Relaxed crystal structures

LaAl2(BO3)3 (P321), relaxed in r2SCAN:
{"group": "P321", "cell": {"a": 4.664, "c": 7.695}, "sites": [["La", "1a", 0, 0, 0], ["Al", "2d", "1/3", "2/3", 0.3548], ["B", "1b", 0, 0, 0.5], ["B", "2d", "2/3", "1/3", 0.2159], ["O", "3f", 0.2979, 0, 0.5], ["O", "6g", 0.4051, 0.3883, 0.206]]}

LaGa2(BO3)3 (P321), relaxed in r2SCAN:
{"group": "P321", "cell": {"a": 4.738, "c": 7.831}, "sites": [["La", "1a", 0, 0, 0], ["Ga", "2d", "1/3", "2/3", 0.3541], ["B", "1b", 0, 0, 0.5], ["B", "2d", "2/3", "1/3", 0.2108], ["O", "3f", 0.2924, 0, 0.5], ["O", "6g", 0.4045, 0.3809, 0.2009]]}
